Relaxed structures from a DFT study of B at the coincidence interface of Mo(110) with Ta-terminated WC-type TaN(0001)

They can include metastable forms and reference structures, such as a clean host or a free molecule. Learned potentials proposed many of the starting structures, and made any amorphous part.

A periodic cell (BMo90N42Ta56), relaxed in r2SCAN with the first 43 atoms held:
189
Lattice="0 7.7175 0 -13.6428 0 0 -0.8689 -1.413 24.5561" pbc="T T T"
Mo -1.758 2.197 0.004
N -2.921 0.584 20.647
N -0.978 2.755 20.648
N -3.889 3.339 20.65
N -1.952 5.534 20.647
N -7.773 -1.166 20.66
N -10.701 -0.664 20.681
N -13.643 -0.034 20.654
N -5.828 1.098 20.654
N -8.746 1.564 20.668
N -11.68 2.104 20.679
N -6.8 3.826 20.656
N -9.723 4.302 20.677
N -12.662 4.89 20.669
N -4.857 6.083 20.653
Ta -3.247 -0.994 22.13
Ta -6.16 -0.54 22.134
Ta -9.056 -0.163 22.14
Ta -11.999 0.39 22.127
Ta -1.297 1.133 22.113
Ta -4.219 1.757 22.135
Ta -7.124 2.152 22.134
Ta -10.029 2.562 22.143
Ta -12.984 3.204 22.12
Ta -2.275 3.939 22.121
Ta -5.192 4.478 22.135
Ta -8.088 4.849 22.136
Ta -11.01 5.319 22.138
Ta -13.963 6.031 22.116
Mo -5.319 0.777 24.472
Mo -13.533 0.854 24.507
Mo -8.064 0.914 24.455
Mo -10.793 0.975 24.521
Mo -3.522 3.332 24.538
Mo -14.448 3.413 24.513
Mo -6.231 3.389 24.458
Mo -11.696 3.512 24.545
Mo -8.98 3.528 24.464
Mo -4.416 5.9 24.501
Mo -12.614 6.034 24.532
Mo -7.147 6.01 24.453
Mo -1.721 5.962 24.546
Mo -9.89 6.125 24.488
Mo -8.106 1.002 2.141
Mo -5.392 0.973 2.133
Mo -6.297 3.557 2.128
Mo -7.202 6.14 2.13
Mo -4.485 6.109 2.146
Mo -13.566 0.972 2.211
Mo -10.839 1.004 2.177
Mo -2.663 0.954 2.174
Mo -3.576 3.53 2.161
Mo -0.832 3.534 2.198
Mo -11.752 3.568 2.196
Mo -9.013 3.578 2.153
Mo -12.662 6.129 2.211
Mo -1.747 6.1 2.184
Mo -9.924 6.151 2.164
Mo -12.657 2.258 4.4
Mo -9.928 2.267 4.395
Mo -7.217 2.267 4.373
Mo -4.495 2.251 4.372
Mo -1.76 2.252 4.393
Mo -13.573 4.828 4.398
Mo -10.834 4.836 4.398
Mo -8.119 4.842 4.381
Mo -5.405 4.828 4.368
Mo -2.673 4.821 4.387
Mo -11.744 7.405 4.399
Mo -9.024 7.415 4.388
Mo -6.311 7.407 4.374
Mo -3.583 7.393 4.378
Mo -0.846 7.4 4.397
Mo -13.57 0.962 6.614
Mo -10.842 0.973 6.633
Mo -8.126 0.968 6.636
Mo -5.417 0.957 6.609
Mo -2.677 0.952 6.596
Mo -11.747 3.542 6.627
Mo -9.032 3.544 6.638
Mo -6.318 3.532 6.625
Mo -3.596 3.529 6.602
Mo -0.841 3.533 6.61
Mo -12.657 6.11 6.619
Mo -9.937 6.12 6.636
Mo -7.223 6.107 6.632
Mo -4.506 6.098 6.606
Mo -1.757 6.1 6.599
Mo -3.61 -0.392 8.778
Mo -0.842 -0.341 8.798
Mo -4.501 2.198 8.815
Mo -1.767 2.222 8.783
Mo -12.669 2.258 8.835
Mo -13.575 4.82 8.813
Mo -5.424 4.791 8.845
Mo -2.666 4.794 8.802
Mo -11.754 -0.305 8.854
Mo -9.031 -0.308 8.886
Mo -6.324 -0.345 8.863
Mo -7.223 2.242 8.879
Mo -9.932 2.266 8.874
Mo -10.839 4.842 8.864
Mo -8.127 4.826 8.884
Mo -2.713 0.787 10.928
Mo -3.669 3.499 10.961
Mo -0.846 3.492 11.034
Mo -11.744 3.623 11.046
Mo -1.764 6.024 11.044
Mo -12.655 6.152 11.04
Mo -13.571 0.934 11.056
Mo -5.393 0.855 11.074
Mo -8.112 0.984 11.125
Mo -10.852 1.074 11.087
Mo -6.306 3.469 11.106
Mo -9.026 3.604 11.121
Mo -4.491 6.009 11.05
Mo -7.201 6.084 11.122
Mo -9.939 6.207 11.11
B -2.368 2.36 12.2
Ta -4.22 1.772 13.442
Ta -5.207 4.514 13.447
Ta -6.174 -0.503 13.452
Ta -9.064 -0.135 13.455
Ta -11.984 0.371 13.466
Ta -1.241 1.061 13.539
Ta -7.137 2.192 13.453
Ta -10.033 2.579 13.452
Ta -12.967 3.197 13.475
Ta -2.29 4.029 13.535
Ta -8.098 4.884 13.458
Ta -11.001 5.321 13.457
Ta -13.952 6.003 13.479
Ta -3.27 6.738 13.458
N -10.693 -0.659 14.919
N -5.824 1.119 14.932
N -8.746 1.581 14.93
N -11.674 2.106 14.912
N -3.889 3.358 14.941
N -6.801 3.845 14.935
N -9.719 4.315 14.925
N -12.649 4.881 14.928
N -4.86 6.104 14.941
N -7.773 6.571 14.936
N -13.616 -0.049 14.965
N -2.917 0.59 14.956
N -0.967 2.751 14.955
N -1.935 5.559 14.988
Ta -6.161 -0.56 16.352
Ta -9.079 -0.061 16.353
Ta -11.998 0.485 16.359
Ta -1.284 1.09 16.375
Ta -4.213 1.667 16.352
Ta -7.131 2.178 16.35
Ta -10.054 2.685 16.352
Ta -12.977 3.255 16.358
Ta -2.261 3.862 16.373
Ta -5.188 4.416 16.352
Ta -8.106 4.915 16.353
Ta -11.027 5.438 16.354
Ta -13.948 6.032 16.369
Ta -3.24 6.63 16.362
N -10.702 -0.62 17.801
N -13.626 -0.035 17.805
N -2.915 0.557 17.8
N -5.832 1.09 17.795
N -8.753 1.596 17.798
N -11.677 2.143 17.8
N -0.96 2.739 17.803
N -3.889 3.312 17.798
N -6.806 3.83 17.796
N -9.728 4.343 17.8
N -12.652 4.91 17.802
N -1.937 5.512 17.806
N -4.861 6.063 17.797
N -7.78 6.571 17.798
Ta -3.241 -1.097 19.24
Ta -6.161 -0.57 19.239
Ta -9.081 -0.069 19.244
Ta -12.004 0.484 19.245
Ta -1.29 1.088 19.24
Ta -4.215 1.658 19.239
Ta -7.134 2.169 19.24
Ta -10.056 2.68 19.246
Ta -12.98 3.257 19.243
Ta -2.267 3.858 19.24
Ta -5.188 4.406 19.239
Ta -8.108 4.907 19.242
Ta -11.031 5.436 19.247
Ta -13.957 6.032 19.243

A periodic cell (BMo90N42Ta56), relaxed in r2SCAN with the first 43 atoms held:
189
Lattice="0 7.7175 0 -13.6428 0 0 -0.8689 -1.413 24.5561" pbc="T T T"
Mo -1.758 2.197 0.004
N -2.921 0.584 20.647
N -0.978 2.755 20.648
N -3.889 3.339 20.65
N -1.952 5.534 20.647
N -7.773 -1.166 20.66
N -10.701 -0.664 20.681
N -13.643 -0.034 20.654
N -5.828 1.098 20.654
N -8.746 1.564 20.668
N -11.68 2.104 20.679
N -6.8 3.826 20.656
N -9.723 4.302 20.677
N -12.662 4.89 20.669
N -4.857 6.083 20.653
Ta -3.247 -0.994 22.13
Ta -6.16 -0.54 22.134
Ta -9.056 -0.163 22.14
Ta -11.999 0.39 22.127
Ta -1.297 1.133 22.113
Ta -4.219 1.757 22.135
Ta -7.124 2.152 22.134
Ta -10.029 2.562 22.143
Ta -12.984 3.204 22.12
Ta -2.275 3.939 22.121
Ta -5.192 4.478 22.135
Ta -8.088 4.849 22.136
Ta -11.01 5.319 22.138
Ta -13.963 6.031 22.116
Mo -5.319 0.777 24.472
Mo -13.533 0.854 24.507
Mo -8.064 0.914 24.455
Mo -10.793 0.975 24.521
Mo -3.522 3.332 24.538
Mo -14.448 3.413 24.513
Mo -6.231 3.389 24.458
Mo -11.696 3.512 24.545
Mo -8.98 3.528 24.464
Mo -4.416 5.9 24.501
Mo -12.614 6.034 24.532
Mo -7.147 6.01 24.453
Mo -1.721 5.962 24.546
Mo -9.89 6.125 24.488
Mo -8.11 1.008 2.138
Mo -5.392 0.979 2.132
Mo -6.298 3.563 2.127
Mo -7.204 6.147 2.131
Mo -4.486 6.115 2.145
Mo -13.569 0.98 2.211
Mo -10.842 1.011 2.177
Mo -2.665 0.961 2.175
Mo -3.578 3.537 2.162
Mo -0.834 3.541 2.198
Mo -11.756 3.576 2.195
Mo -9.015 3.584 2.153
Mo -12.664 6.136 2.211
Mo -1.748 6.107 2.184
Mo -9.928 6.158 2.164
Mo -12.664 2.272 4.401
Mo -9.935 2.281 4.391
Mo -7.219 2.279 4.374
Mo -4.496 2.264 4.372
Mo -1.763 2.265 4.394
Mo -13.579 4.843 4.401
Mo -10.84 4.849 4.397
Mo -5.406 4.841 4.37
Mo -2.674 4.834 4.387
Mo -8.126 4.855 4.376
Mo -11.75 7.419 4.4
Mo -9.029 7.429 4.385
Mo -6.315 7.418 4.367
Mo -3.586 7.407 4.381
Mo -0.849 7.413 4.4
Mo -13.58 0.981 6.619
Mo -10.852 0.992 6.631
Mo -8.137 0.988 6.627
Mo -5.418 0.977 6.612
Mo -2.676 0.976 6.6
Mo -3.591 3.544 6.599
Mo -11.758 3.56 6.627
Mo -9.04 3.562 6.633
Mo -6.328 3.552 6.612
Mo -0.853 3.553 6.618
Mo -12.664 6.127 6.622
Mo -9.947 6.138 6.633
Mo -7.23 6.129 6.623
Mo -4.508 6.122 6.605
Mo -1.764 6.123 6.61
Mo -6.347 -0.31 8.842
Mo -3.582 -0.319 8.807
Mo -0.848 -0.314 8.805
Mo -4.521 2.219 8.795
Mo -1.759 2.249 8.816
Mo -12.678 2.281 8.839
Mo -13.591 4.843 8.821
Mo -5.422 4.803 8.816
Mo -2.686 4.815 8.805
Mo -11.765 -0.283 8.853
Mo -9.043 -0.287 8.874
Mo -9.944 2.289 8.873
Mo -7.238 2.266 8.869
Mo -10.849 4.86 8.861
Mo -8.14 4.851 8.874
Mo -4.632 6.139 10.94
Mo -2.683 0.891 11.026
Mo -3.608 3.419 10.972
Mo -1.783 6.053 11.04
Mo -12.655 6.167 11.039
Mo -5.405 0.929 11.072
Mo -13.586 0.97 11.068
Mo -8.126 1.011 11.12
Mo -10.854 1.092 11.083
Mo -6.307 3.493 11.087
Mo -0.831 3.49 11.072
Mo -11.756 3.641 11.054
Mo -9.037 3.622 11.12
Mo -7.242 6.114 11.112
Mo -9.951 6.229 11.106
B -3.369 5.071 12.21
Ta -6.174 -0.492 13.447
Ta -5.191 4.495 13.447
Ta -9.06 -0.126 13.454
Ta -11.98 0.366 13.467
Ta -1.283 1.086 13.487
Ta -4.231 1.77 13.454
Ta -7.137 2.2 13.453
Ta -10.029 2.582 13.45
Ta -12.959 3.158 13.475
Ta -2.193 3.849 13.547
Ta -8.101 4.894 13.453
Ta -11.003 5.316 13.451
Ta -13.939 6.008 13.475
Ta -3.26 6.782 13.51
N -10.691 -0.661 14.919
N -13.626 -0.057 14.942
N -5.827 1.118 14.939
N -8.743 1.58 14.931
N -11.665 2.093 14.919
N -6.793 3.845 14.933
N -9.718 4.313 14.923
N -12.648 4.875 14.918
N -4.856 6.098 14.937
N -7.77 6.571 14.933
N -2.906 0.593 14.979
N -0.944 2.723 14.978
N -3.881 3.339 14.956
N -1.937 5.517 14.956
Ta -6.158 -0.563 16.351
Ta -9.077 -0.064 16.352
Ta -11.998 0.477 16.355
Ta -1.278 1.078 16.372
Ta -4.21 1.66 16.36
Ta -7.131 2.176 16.352
Ta -10.05 2.682 16.351
Ta -12.968 3.247 16.362
Ta -2.255 3.849 16.378
Ta -5.183 4.41 16.353
Ta -8.102 4.913 16.35
Ta -11.025 5.434 16.351
Ta -13.949 6.02 16.359
Ta -3.233 6.617 16.367
N -10.7 -0.624 17.799
N -13.624 -0.042 17.801
N -2.911 0.551 17.804
N -5.832 1.086 17.797
N -8.752 1.594 17.798
N -11.674 2.138 17.801
N -0.955 2.731 17.806
N -3.887 3.308 17.801
N -6.804 3.829 17.797
N -9.726 4.341 17.799
N -12.65 4.906 17.8
N -1.934 5.503 17.803
N -4.859 6.058 17.797
N -7.778 6.568 17.797
Ta -3.24 -1.1 19.241
Ta -6.16 -0.571 19.239
Ta -9.081 -0.07 19.244
Ta -12.004 0.482 19.244
Ta -1.288 1.085 19.241
Ta -4.214 1.656 19.241
Ta -7.133 2.167 19.24
Ta -10.055 2.678 19.246
Ta -12.978 3.254 19.244
Ta -2.265 3.854 19.242
Ta -5.187 4.404 19.24
Ta -8.107 4.906 19.241
Ta -11.03 5.434 19.245
Ta -13.955 6.028 19.241

A periodic cell (BMo90N42Ta56), relaxed in r2SCAN with the first 43 atoms held:
189
Lattice="0 7.7175 0 -13.6428 0 0 -0.8689 -1.413 24.5561" pbc="T T T"
Mo -1.758 2.197 0.004
N -2.921 0.584 20.647
N -0.978 2.755 20.648
N -3.889 3.339 20.65
N -1.952 5.534 20.647
N -7.773 -1.166 20.66
N -10.701 -0.664 20.681
N -13.643 -0.034 20.654
N -5.828 1.098 20.654
N -8.746 1.564 20.668
N -11.68 2.104 20.679
N -6.8 3.826 20.656
N -9.723 4.302 20.677
N -12.662 4.89 20.669
N -4.857 6.083 20.653
Ta -3.247 -0.994 22.13
Ta -6.16 -0.54 22.134
Ta -9.056 -0.163 22.14
Ta -11.999 0.39 22.127
Ta -1.297 1.133 22.113
Ta -4.219 1.757 22.135
Ta -7.124 2.152 22.134
Ta -10.029 2.562 22.143
Ta -12.984 3.204 22.12
Ta -2.275 3.939 22.121
Ta -5.192 4.478 22.135
Ta -8.088 4.849 22.136
Ta -11.01 5.319 22.138
Ta -13.963 6.031 22.116
Mo -5.319 0.777 24.472
Mo -13.533 0.854 24.507
Mo -8.064 0.914 24.455
Mo -10.793 0.975 24.521
Mo -3.522 3.332 24.538
Mo -14.448 3.413 24.513
Mo -6.231 3.389 24.458
Mo -11.696 3.512 24.545
Mo -8.98 3.528 24.464
Mo -4.416 5.9 24.501
Mo -12.614 6.034 24.532
Mo -7.147 6.01 24.453
Mo -1.721 5.962 24.546
Mo -9.89 6.125 24.488
Mo -8.111 1.019 2.14
Mo -5.393 0.988 2.131
Mo -6.3 3.573 2.127
Mo -4.488 6.126 2.146
Mo -7.206 6.157 2.13
Mo -13.571 0.991 2.211
Mo -10.846 1.023 2.177
Mo -2.666 0.972 2.175
Mo -3.579 3.547 2.163
Mo -11.758 3.588 2.195
Mo -9.018 3.594 2.151
Mo -0.836 3.552 2.198
Mo -12.667 6.149 2.21
Mo -1.749 6.118 2.184
Mo -9.929 6.169 2.164
Mo -12.67 2.294 4.402
Mo -9.941 2.303 4.391
Mo -7.224 2.298 4.369
Mo -4.499 2.285 4.374
Mo -1.766 2.285 4.396
Mo -13.585 4.865 4.402
Mo -10.847 4.871 4.396
Mo -8.129 4.876 4.377
Mo -5.409 4.862 4.368
Mo -2.678 4.854 4.387
Mo -11.755 7.44 4.399
Mo -9.036 7.45 4.381
Mo -6.317 7.438 4.368
Mo -3.588 7.426 4.379
Mo -0.856 7.435 4.401
Mo -13.583 1.01 6.62
Mo -10.863 1.025 6.631
Mo -8.145 1.019 6.622
Mo -5.422 1.01 6.607
Mo -2.684 1.009 6.607
Mo -11.768 3.593 6.627
Mo -9.053 3.596 6.626
Mo -6.331 3.586 6.615
Mo -3.593 3.581 6.598
Mo -0.86 3.584 6.619
Mo -4.505 6.147 6.602
Mo -12.675 6.161 6.624
Mo -9.955 6.168 6.632
Mo -7.24 6.158 6.613
Mo -1.775 6.157 6.618
Mo -6.342 -0.296 8.818
Mo -3.609 -0.291 8.814
Mo -0.87 -0.269 8.816
Mo -12.691 2.325 8.843
Mo -7.268 2.315 8.841
Mo -4.501 2.3 8.805
Mo -1.765 2.291 8.805
Mo -5.436 4.842 8.806
Mo -13.6 4.886 8.827
Mo -2.68 4.859 8.828
Mo -11.773 -0.246 8.854
Mo -9.058 -0.248 8.87
Mo -9.961 2.329 8.867
Mo -10.863 4.901 8.864
Mo -8.153 4.888 8.871
Mo -5.576 1.071 10.926
Mo -2.717 0.944 11.033
Mo -3.6 3.499 11.021
Mo -4.511 6.055 11.009
Mo -12.673 6.23 11.042
Mo -13.581 1.033 11.056
Mo -8.175 1.05 11.116
Mo -10.874 1.143 11.089
Mo -6.324 3.578 11.086
Mo -0.872 3.566 11.081
Mo -11.771 3.703 11.061
Mo -9.052 3.663 11.118
Mo -7.226 6.145 11.095
Mo -1.756 6.101 11.066
Mo -9.961 6.266 11.112
B -4.331 0.049 12.212
Ta -6.148 -0.508 13.449
Ta -7.133 2.213 13.446
Ta -10.991 5.309 13.449
Ta -9.059 -0.117 13.452
Ta -11.971 0.345 13.457
Ta -1.26 1.069 13.478
Ta -4.218 1.796 13.491
Ta -10.021 2.587 13.451
Ta -12.952 3.131 13.473
Ta -2.249 3.855 13.489
Ta -5.188 4.499 13.453
Ta -8.093 4.905 13.453
Ta -13.924 5.939 13.479
Ta -3.14 6.603 13.559
N -10.684 -0.669 14.919
N -13.616 -0.079 14.928
N -5.819 1.11 14.935
N -8.734 1.579 14.93
N -11.659 2.083 14.916
N -0.953 2.707 14.95
N -6.79 3.844 14.936
N -9.708 4.31 14.925
N -12.633 4.847 14.922
N -7.756 6.57 14.932
N -2.899 0.551 14.959
N -3.87 3.333 14.971
N -1.906 5.477 14.986
N -4.842 6.076 14.956
Ta -6.149 -0.571 16.353
Ta -9.069 -0.069 16.35
Ta -11.992 0.466 16.351
Ta -1.274 1.06 16.361
Ta -4.201 1.644 16.364
Ta -7.124 2.171 16.35
Ta -10.044 2.675 16.351
Ta -12.965 3.232 16.357
Ta -2.247 3.831 16.373
Ta -5.177 4.4 16.359
Ta -8.098 4.909 16.352
Ta -11.017 5.426 16.35
Ta -13.935 6.004 16.364
Ta -3.223 6.599 16.382
N -10.695 -0.629 17.798
N -13.619 -0.051 17.799
N -2.904 0.541 17.803
N -5.827 1.08 17.797
N -8.748 1.589 17.797
N -11.67 2.13 17.798
N -0.951 2.719 17.802
N -3.88 3.299 17.804
N -6.801 3.823 17.798
N -9.722 4.336 17.798
N -12.643 4.896 17.799
N -1.924 5.489 17.807
N -4.856 6.051 17.802
N -7.773 6.565 17.798
Ta -3.237 -1.105 19.244
Ta -6.158 -0.574 19.24
Ta -9.079 -0.073 19.243
Ta -12.001 0.478 19.243
Ta -1.285 1.079 19.238
Ta -4.212 1.651 19.242
Ta -7.131 2.165 19.24
Ta -10.053 2.675 19.245
Ta -12.976 3.249 19.242
Ta -2.262 3.848 19.242
Ta -5.185 4.4 19.242
Ta -8.105 4.903 19.242
Ta -11.027 5.431 19.245
Ta -13.951 6.023 19.242

A periodic cell (BMo90N42Ta56), relaxed in r2SCAN with the first 43 atoms held:
189
Lattice="0 7.7175 0 -13.6428 0 0 -0.8689 -1.413 24.5561" pbc="T T T"
Mo -1.758 2.197 0.004
N -2.921 0.584 20.647
N -0.978 2.755 20.648
N -3.889 3.339 20.65
N -1.952 5.534 20.647
N -7.773 -1.166 20.66
N -10.701 -0.664 20.681
N -13.643 -0.034 20.654
N -5.828 1.098 20.654
N -8.746 1.564 20.668
N -11.68 2.104 20.679
N -6.8 3.826 20.656
N -9.723 4.302 20.677
N -12.662 4.89 20.669
N -4.857 6.083 20.653
Ta -3.247 -0.994 22.13
Ta -6.16 -0.54 22.134
Ta -9.056 -0.163 22.14
Ta -11.999 0.39 22.127
Ta -1.297 1.133 22.113
Ta -4.219 1.757 22.135
Ta -7.124 2.152 22.134
Ta -10.029 2.562 22.143
Ta -12.984 3.204 22.12
Ta -2.275 3.939 22.121
Ta -5.192 4.478 22.135
Ta -8.088 4.849 22.136
Ta -11.01 5.319 22.138
Ta -13.963 6.031 22.116
Mo -5.319 0.777 24.472
Mo -13.533 0.854 24.507
Mo -8.064 0.914 24.455
Mo -10.793 0.975 24.521
Mo -3.522 3.332 24.538
Mo -14.448 3.413 24.513
Mo -6.231 3.389 24.458
Mo -11.696 3.512 24.545
Mo -8.98 3.528 24.464
Mo -4.416 5.9 24.501
Mo -12.614 6.034 24.532
Mo -7.147 6.01 24.453
Mo -1.721 5.962 24.546
Mo -9.89 6.125 24.488
Mo -8.102 0.988 2.142
Mo -5.389 0.959 2.134
Mo -6.293 3.543 2.13
Mo -7.198 6.127 2.133
Mo -4.485 6.097 2.148
Mo -2.664 0.941 2.174
Mo -13.565 0.958 2.209
Mo -10.835 0.988 2.177
Mo -3.577 3.518 2.162
Mo -0.83 3.519 2.196
Mo -11.748 3.554 2.194
Mo -9.008 3.563 2.155
Mo -12.658 6.114 2.209
Mo -9.918 6.135 2.164
Mo -1.745 6.086 2.182
Mo -12.649 2.23 4.394
Mo -9.917 2.241 4.393
Mo -7.206 2.238 4.382
Mo -4.493 2.224 4.378
Mo -1.759 2.223 4.388
Mo -13.569 4.802 4.394
Mo -10.823 4.809 4.397
Mo -8.108 4.814 4.386
Mo -5.4 4.803 4.376
Mo -2.671 4.792 4.385
Mo -11.733 7.377 4.392
Mo -9.011 7.388 4.391
Mo -6.304 7.381 4.38
Mo -3.583 7.363 4.376
Mo -0.845 7.372 4.393
Mo -13.562 0.914 6.592
Mo -10.826 0.935 6.625
Mo -8.112 0.934 6.644
Mo -5.399 0.91 6.633
Mo -2.679 0.904 6.596
Mo -11.731 3.503 6.615
Mo -9.014 3.508 6.642
Mo -6.305 3.493 6.64
Mo -3.592 3.484 6.603
Mo -0.843 3.483 6.594
Mo -12.644 6.071 6.606
Mo -9.919 6.081 6.634
Mo -7.207 6.07 6.643
Mo -4.494 6.052 6.622
Mo -1.764 6.055 6.602
Mo -1.785 2.107 8.748
Mo -3.581 -0.441 8.842
Mo -0.84 -0.416 8.784
Mo -11.728 -0.337 8.821
Mo -4.499 2.147 8.843
Mo -12.656 2.204 8.801
Mo -2.658 4.707 8.816
Mo -13.574 4.755 8.761
Mo -6.296 -0.394 8.887
Mo -9.009 -0.35 8.886
Mo -9.919 2.233 8.878
Mo -7.206 2.197 8.897
Mo -5.391 4.736 8.872
Mo -10.833 4.797 8.859
Mo -8.111 4.787 8.896
Mo -0.943 3.213 10.89
Mo -2.68 0.75 11.012
Mo -3.577 3.315 11.031
Mo -11.789 3.573 11.04
Mo -1.729 5.929 11.018
Mo -12.605 6.139 10.974
Mo -13.58 0.827 11.052
Mo -5.358 0.794 11.114
Mo -10.835 1.043 11.067
Mo -8.102 0.951 11.132
Mo -6.27 3.418 11.122
Mo -9.022 3.575 11.125
Mo -4.447 5.904 11.08
Mo -7.179 6.044 11.129
Mo -9.93 6.172 11.104
B -13.791 4.656 12.119
Ta -4.243 1.793 13.447
Ta -2.238 4.005 13.425
Ta -5.205 4.498 13.449
Ta -6.182 -0.523 13.458
Ta -9.075 -0.14 13.454
Ta -11.993 0.403 13.472
Ta -1.337 1.19 13.468
Ta -7.143 2.175 13.456
Ta -10.049 2.583 13.451
Ta -12.975 3.159 13.525
Ta -8.116 4.871 13.456
Ta -11.058 5.329 13.458
Ta -3.275 6.766 13.452
Ta -14.004 6.205 13.58
N -10.707 -0.643 14.923
N -2.93 0.621 14.944
N -5.838 1.12 14.935
N -8.754 1.585 14.927
N -11.671 2.128 14.946
N -3.882 3.375 14.921
N -6.81 3.847 14.931
N -9.736 4.33 14.915
N -4.865 6.106 14.935
N -7.783 6.57 14.934
N -13.63 0.035 15
N -0.984 2.796 14.952
N -12.666 4.928 14.956
N -1.953 5.574 14.952
Ta -4.222 1.679 16.348
Ta -2.274 3.885 16.349
Ta -5.191 4.423 16.346
Ta -6.167 -0.555 16.352
Ta -9.086 -0.055 16.353
Ta -12.004 0.51 16.369
Ta -1.299 1.12 16.365
Ta -7.139 2.183 16.351
Ta -10.057 2.698 16.355
Ta -12.985 3.284 16.372
Ta -8.114 4.921 16.351
Ta -11.037 5.455 16.357
Ta -13.962 6.061 16.386
Ta -3.25 6.644 16.354
N -10.707 -0.61 17.805
N -13.635 -0.013 17.811
N -2.921 0.568 17.797
N -5.837 1.095 17.794
N -8.758 1.602 17.799
N -11.681 2.157 17.807
N -0.971 2.757 17.802
N -3.891 3.322 17.791
N -6.809 3.835 17.795
N -9.733 4.352 17.801
N -12.657 4.926 17.808
N -1.948 5.521 17.801
N -4.865 6.069 17.794
N -7.784 6.575 17.797
Ta -3.245 -1.092 19.237
Ta -6.163 -0.567 19.238
Ta -9.084 -0.065 19.245
Ta -12.008 0.491 19.249
Ta -1.295 1.097 19.239
Ta -4.218 1.663 19.236
Ta -7.135 2.172 19.239
Ta -10.058 2.684 19.248
Ta -12.984 3.264 19.246
Ta -2.271 3.864 19.236
Ta -5.19 4.409 19.236
Ta -8.109 4.91 19.241
Ta -11.033 5.442 19.249
Ta -13.962 6.04 19.245
